Relaxed point defects in BaSiP2 (C2/c)

Each is one defect in a periodic cell, named by the atoms that it adds and removes. Nearby atoms may have rearranged, and its site needn't be the most stable one. Unless it was free, the lattice is the bulk crystal's, which may come from another functional.

One P vacancy (Ba16P31Si16, charge +3), loosely relaxed in r2SCAN:
63
Lattice="10.4534 0 -0.0083 0 10.4536 0 -2.6157 0 14.5505" pbc="T T T"
P 1.815 4.702 1.141
P 4.58 7.152 1.091
P 7.186 9.824 1.144
P 9.541 2.254 1.172
Ba 9.75 7.277 1.406
Ba 4.636 1.864 1.457
Ba 7.049 4.654 1.469
Ba 2.089 9.651 1.512
Si 0.897 2.992 2.127
Si 5.903 8.434 2.434
Si 8.497 0.665 2.475
Si 3.305 5.859 2.47
P 2.038 1.955 3.614
P 4.585 4.437 3.636
P 1.848 7.121 3.615
P 7.292 7.111 3.636
P -0.646 9.761 3.622
P 4.569 9.785 3.628
P 7.082 1.972 3.655
Si 0.64 0.652 4.798
Si 5.853 5.861 4.802
Si 3.241 8.432 4.835
Si 8.237 3 5.143
Ba 7.062 9.657 5.716
Ba 4.481 1.833 5.786
Ba 2.087 4.648 5.773
Ba -0.588 7.303 5.845
P -0.424 2.22 6.106
P 7.378 4.744 6.119
P 1.956 9.817 6.133
P 4.564 7.145 6.182
P 3.27 3.262 8.346
P 8.502 8.528 8.347
P 5.915 0.687 8.369
P 0.655 5.887 8.388
Ba 3.235 8.497 8.839
Ba 0.668 0.64 8.911
Ba 8.491 3.297 8.874
Ba 5.891 5.876 8.923
Si 4.567 1.969 9.7
Si 1.975 4.564 9.702
Si -0.66 7.216 9.709
Si 7.199 9.812 9.7
P 3.281 0.6 10.911
P 8.481 0.721 10.91
P 0.605 3.278 10.905
P 5.924 3.256 10.918
P -1.949 5.853 10.921
P 3.257 5.933 10.908
P 0.701 8.494 10.932
P 5.825 8.521 10.894
Si 1.972 1.975 12.105
Si 4.55 4.56 12.105
Si 7.193 7.223 12.1
Si -0.677 9.802 12.112
Ba 5.872 0.658 12.948
Ba 0.661 5.88 12.929
Ba -1.981 3.286 12.956
Ba 3.281 8.487 12.993
P 0.625 0.68 13.42
P 5.872 5.891 13.406
P 3.263 3.261 13.465
P -1.978 8.528 13.47

One P vacancy (Ba16P31Si16, charge +1), relaxed in r2SCAN:
63
Lattice="10.4534 0 -0.0083 0 10.4536 0 -2.6157 0 14.5505" pbc="T T T"
P 9.683 2.014 1.096
P 4.524 7.122 1.078
P 7.136 9.816 1.115
P 1.697 4.67 1.26
Ba 4.619 1.897 1.524
Ba 7.154 4.556 1.512
Ba 9.831 7.208 1.468
Ba 1.931 9.815 1.566
Si 8.466 0.652 2.439
Si 5.86 8.424 2.388
Si 3.227 5.86 2.481
Si 0.407 3.256 2.576
P 1.954 1.999 3.598
P 4.586 4.482 3.647
P 7.282 7.144 3.561
P 4.555 9.786 3.595
P 7.185 2.009 3.67
P 1.866 7.166 3.682
P -0.654 9.756 3.655
Si 8.733 3.258 4.703
Si 0.68 0.662 4.844
Si 5.936 5.869 4.793
Si 3.277 8.448 4.869
Ba 4.502 1.864 5.719
Ba 1.975 4.568 5.721
Ba 7.134 9.764 5.659
Ba -0.645 7.248 5.798
P 7.492 4.71 6.014
P -0.495 2.071 6.179
P 4.653 7.18 6.179
P 2.019 9.837 6.174
P 3.328 3.313 8.336
P 8.529 8.546 8.344
P 5.921 0.697 8.37
P 0.692 5.92 8.387
Ba 8.473 3.247 8.792
Ba 3.254 8.461 8.82
Ba 0.628 0.616 8.888
Ba 5.887 5.843 8.854
Si 4.573 1.978 9.699
Si 1.984 4.568 9.697
Si -0.66 7.207 9.711
Si 7.201 9.806 9.698
P 3.266 0.6 10.885
P 8.471 0.711 10.929
P 5.931 3.25 10.942
P 0.599 3.271 10.872
P -1.958 5.824 10.897
P 3.249 5.926 10.932
P 5.825 8.495 10.872
P 0.699 8.472 10.957
Si 1.96 1.973 12.09
Si 4.545 4.552 12.122
Si 7.193 7.204 12.088
Si -0.683 9.789 12.126
Ba 5.845 0.647 12.962
Ba -1.958 3.238 13.041
Ba 0.611 5.857 12.995
Ba 3.262 8.46 13.02
P 0.634 0.673 13.42
P 5.869 5.892 13.413
P 3.234 3.26 13.469
P -1.984 8.501 13.473

One P vacancy (Ba16P31Si16, charge +2, atomic moments summing to 0.4 μB), loosely relaxed in r2SCAN:
63
Lattice="10.4534 0 -0.0083 0 10.4536 0 -2.6157 0 14.5505" pbc="T T T"
P 9.606 2.157 1.105
P 1.85 4.67 1.143
P 4.553 7.171 1.08
P 7.173 9.815 1.134
Ba 9.773 7.244 1.43
Ba 4.597 1.918 1.486
Ba 7.134 4.607 1.52
Ba 2.057 9.695 1.544
Si 0.743 3.126 2.28
Si 8.492 0.67 2.447
Si 5.886 8.439 2.425
Si 3.289 5.877 2.467
P 2.004 1.962 3.623
P 7.111 1.972 3.646
P 4.587 4.473 3.638
P 1.85 7.13 3.645
P 7.286 7.133 3.617
P -0.644 9.762 3.616
P 4.575 9.8 3.635
Si 0.642 0.655 4.819
Si 5.876 5.878 4.806
Si 3.249 8.44 4.849
Si 8.413 3.146 4.962
Ba 2.012 4.584 5.739
Ba 7.137 9.715 5.694
Ba 4.51 1.895 5.759
Ba -0.644 7.252 5.814
P 7.354 4.72 6.123
P 1.972 9.825 6.146
P -0.503 2.102 6.165
P 4.58 7.153 6.182
P 3.277 3.266 8.347
P 8.5 8.514 8.349
P 5.901 0.677 8.375
P 0.653 5.89 8.385
Ba 8.488 3.254 8.834
Ba 3.263 8.472 8.823
Ba 0.639 0.655 8.9
Ba 5.878 5.889 8.897
Si 4.567 1.971 9.707
Si 1.973 4.563 9.695
Si -0.665 7.205 9.714
Si 7.198 9.802 9.699
P 3.273 0.598 10.912
P 8.481 0.711 10.908
P 0.604 3.276 10.898
P 5.929 3.262 10.921
P -1.955 5.833 10.921
P 3.256 5.926 10.906
P 0.703 8.489 10.929
P 5.827 8.511 10.897
Si 1.976 1.985 12.108
Si 4.546 4.556 12.112
Si 7.201 7.217 12.104
Si -0.683 9.789 12.114
Ba 5.871 0.659 12.949
Ba 0.655 5.872 12.945
Ba -1.947 3.253 12.987
Ba 3.281 8.467 13.001
P 0.625 0.678 13.408
P 5.863 5.898 13.406
P 3.26 3.27 13.483
P -1.97 8.512 13.484

One P vacancy (Ba16P31Si16, charge +3), relaxed in HSE06:
63
Lattice="10.4534 0 -0.0083 0 10.4536 0 -2.6157 0 14.5505" pbc="T T T"
P 1.804 4.712 1.146
P 4.576 7.148 1.099
P 7.182 9.823 1.146
P 9.529 2.261 1.177
Ba 9.733 7.296 1.4
Ba 4.649 1.849 1.458
Ba 7.018 4.685 1.455
Ba 2.111 9.624 1.523
Si 0.906 2.978 2.117
Si 5.905 8.43 2.439
Si 8.5 0.661 2.477
Si 3.303 5.852 2.48
P 2.046 1.951 3.622
P 7.076 1.966 3.645
P 4.585 4.423 3.635
P 1.844 7.119 3.617
P 7.294 7.109 3.638
P -0.65 9.752 3.629
P 4.573 9.788 3.626
Si 0.639 0.65 4.796
Si 5.853 5.854 4.792
Si 3.24 8.434 4.825
Si 8.23 2.988 5.148
Ba 7.039 9.621 5.713
Ba 4.469 1.826 5.788
Ba 2.123 4.674 5.791
Ba -0.579 7.32 5.856
P -0.409 2.235 6.096
P 7.386 4.752 6.115
P 1.963 9.821 6.134
P 4.564 7.142 6.168
P 5.916 0.693 8.371
P 3.274 3.263 8.352
P 0.654 5.892 8.392
P 8.505 8.532 8.352
Ba 3.251 8.479 8.835
Ba 0.642 0.663 8.914
Ba 8.509 3.28 8.867
Ba 5.869 5.89 8.926
Si 4.567 1.97 9.708
Si 1.975 4.566 9.704
Si -0.661 7.219 9.716
Si 7.2 9.814 9.703
P 3.277 0.594 10.909
P 8.481 0.729 10.91
P 0.599 3.279 10.904
P 5.931 3.26 10.919
P -1.953 5.847 10.918
P 3.255 5.938 10.911
P 0.707 8.5 10.93
P 5.82 8.524 10.893
Si 1.971 1.977 12.099
Si 4.548 4.56 12.104
Si 7.194 7.227 12.095
Si -0.678 9.803 12.108
Ba 5.879 0.656 12.941
Ba 0.662 5.873 12.921
Ba -1.979 3.285 12.962
Ba 3.283 8.486 12.993
P 0.625 0.68 13.419
P 5.872 5.894 13.403
P 3.264 3.256 13.463
P -1.975 8.527 13.469

One P vacancy (Ba16P31Si16, charge +2, atomic moments summing to 0.3 μB), relaxed in HSE06:
63
Lattice="10.4534 0 -0.0083 0 10.4536 0 -2.6157 0 14.5505" pbc="T T T"
P 9.606 2.143 1.107
P 4.554 7.163 1.097
P 7.17 9.825 1.13
P 1.824 4.684 1.152
Ba 9.773 7.26 1.421
Ba 4.61 1.898 1.482
Ba 7.111 4.606 1.508
Ba 2.06 9.69 1.547
Si 0.75 3.106 2.277
Si 5.892 8.444 2.425
Si 8.492 0.664 2.455
Si 3.281 5.871 2.477
P 2.017 1.956 3.627
P 7.103 1.967 3.643
P 4.585 4.461 3.637
P 1.845 7.135 3.646
P 7.285 7.132 3.616
P -0.646 9.753 3.625
P 4.574 9.8 3.63
Si 0.644 0.654 4.818
Si 5.874 5.875 4.801
Si 3.25 8.441 4.843
Si 8.414 3.128 4.963
Ba 2.026 4.597 5.745
Ba 7.104 9.712 5.69
Ba 4.519 1.877 5.766
Ba -0.633 7.264 5.831
P 7.368 4.724 6.109
P 1.977 9.827 6.146
P -0.486 2.109 6.168
P 4.584 7.159 6.177
P 3.282 3.275 8.345
P 5.907 0.685 8.375
P 0.663 5.895 8.387
P 8.505 8.526 8.35
Ba 8.482 3.261 8.832
Ba 3.251 8.483 8.822
Ba 0.648 0.637 8.914
Ba 5.874 5.874 8.904
Si 4.565 1.974 9.706
Si 1.976 4.565 9.7
Si -0.664 7.208 9.713
Si 7.198 9.806 9.702
P 3.275 0.598 10.909
P 8.478 0.719 10.913
P 0.599 3.278 10.896
P 5.932 3.257 10.924
P -1.953 5.832 10.915
P 3.254 5.936 10.913
P 0.706 8.485 10.934
P 5.823 8.51 10.892
Si 1.969 1.98 12.101
Si 4.549 4.559 12.108
Si 7.198 7.214 12.096
Si -0.675 9.797 12.11
Ba 5.861 0.653 12.938
Ba 0.655 5.873 12.942
Ba -1.955 3.258 12.988
Ba 3.279 8.477 13.006
P 0.626 0.682 13.42
P 5.868 5.894 13.41
P 3.258 3.266 13.468
P -1.971 8.517 13.467

One P vacancy (Ba16P31Si16, charge +1), relaxed in HSE06:
63
Lattice="10.4534 0 -0.0083 0 10.4536 0 -2.6157 0 14.5505" pbc="T T T"
P 9.682 2.012 1.101
P 4.512 7.121 1.081
P 7.131 9.814 1.121
P 1.671 4.68 1.287
Ba 4.626 1.892 1.523
Ba 7.145 4.569 1.512
Ba 9.824 7.22 1.461
Ba 1.938 9.807 1.577
Si 8.467 0.649 2.441
Si 5.853 8.42 2.391
Si 3.223 5.858 2.493
Si 0.396 3.242 2.596
P 1.961 1.997 3.601
P 4.584 4.472 3.647
P 7.286 7.147 3.556
P 4.559 9.794 3.598
P 7.179 2.005 3.668
P 1.86 7.165 3.69
P -0.654 9.749 3.654
Si 8.744 3.254 4.675
Si 0.683 0.658 4.837
Si 5.942 5.864 4.779
Si 3.281 8.447 4.865
Ba 4.489 1.868 5.717
Ba 1.983 4.558 5.723
Ba 7.145 9.747 5.65
Ba -0.656 7.254 5.803
P 7.52 4.718 5.99
P -0.495 2.071 6.163
P 4.659 7.173 6.166
P 2.022 9.834 6.172
P 3.328 3.313 8.349
P 5.92 0.699 8.371
P 0.69 5.921 8.389
P 8.528 8.545 8.358
Ba 8.472 3.246 8.781
Ba 3.257 8.461 8.813
Ba 0.626 0.617 8.887
Ba 5.891 5.844 8.859
Si 4.575 1.976 9.708
Si 1.981 4.569 9.703
Si -0.659 7.205 9.72
Si 7.198 9.81 9.704
P 3.266 0.594 10.888
P 8.472 0.721 10.926
P 0.591 3.269 10.873
P 5.938 3.251 10.942
P -1.959 5.817 10.9
P 3.25 5.933 10.93
P 5.819 8.497 10.874
P 0.706 8.474 10.955
Si 1.963 1.977 12.086
Si 4.544 4.552 12.116
Si 7.198 7.21 12.083
Si -0.683 9.792 12.119
Ba 5.84 0.644 12.965
Ba 0.6 5.852 12.992
Ba 3.268 8.466 13.026
Ba -1.951 3.245 13.054
P 0.633 0.678 13.413
P 5.869 5.896 13.403
P 3.237 3.261 13.468
P -1.976 8.502 13.47
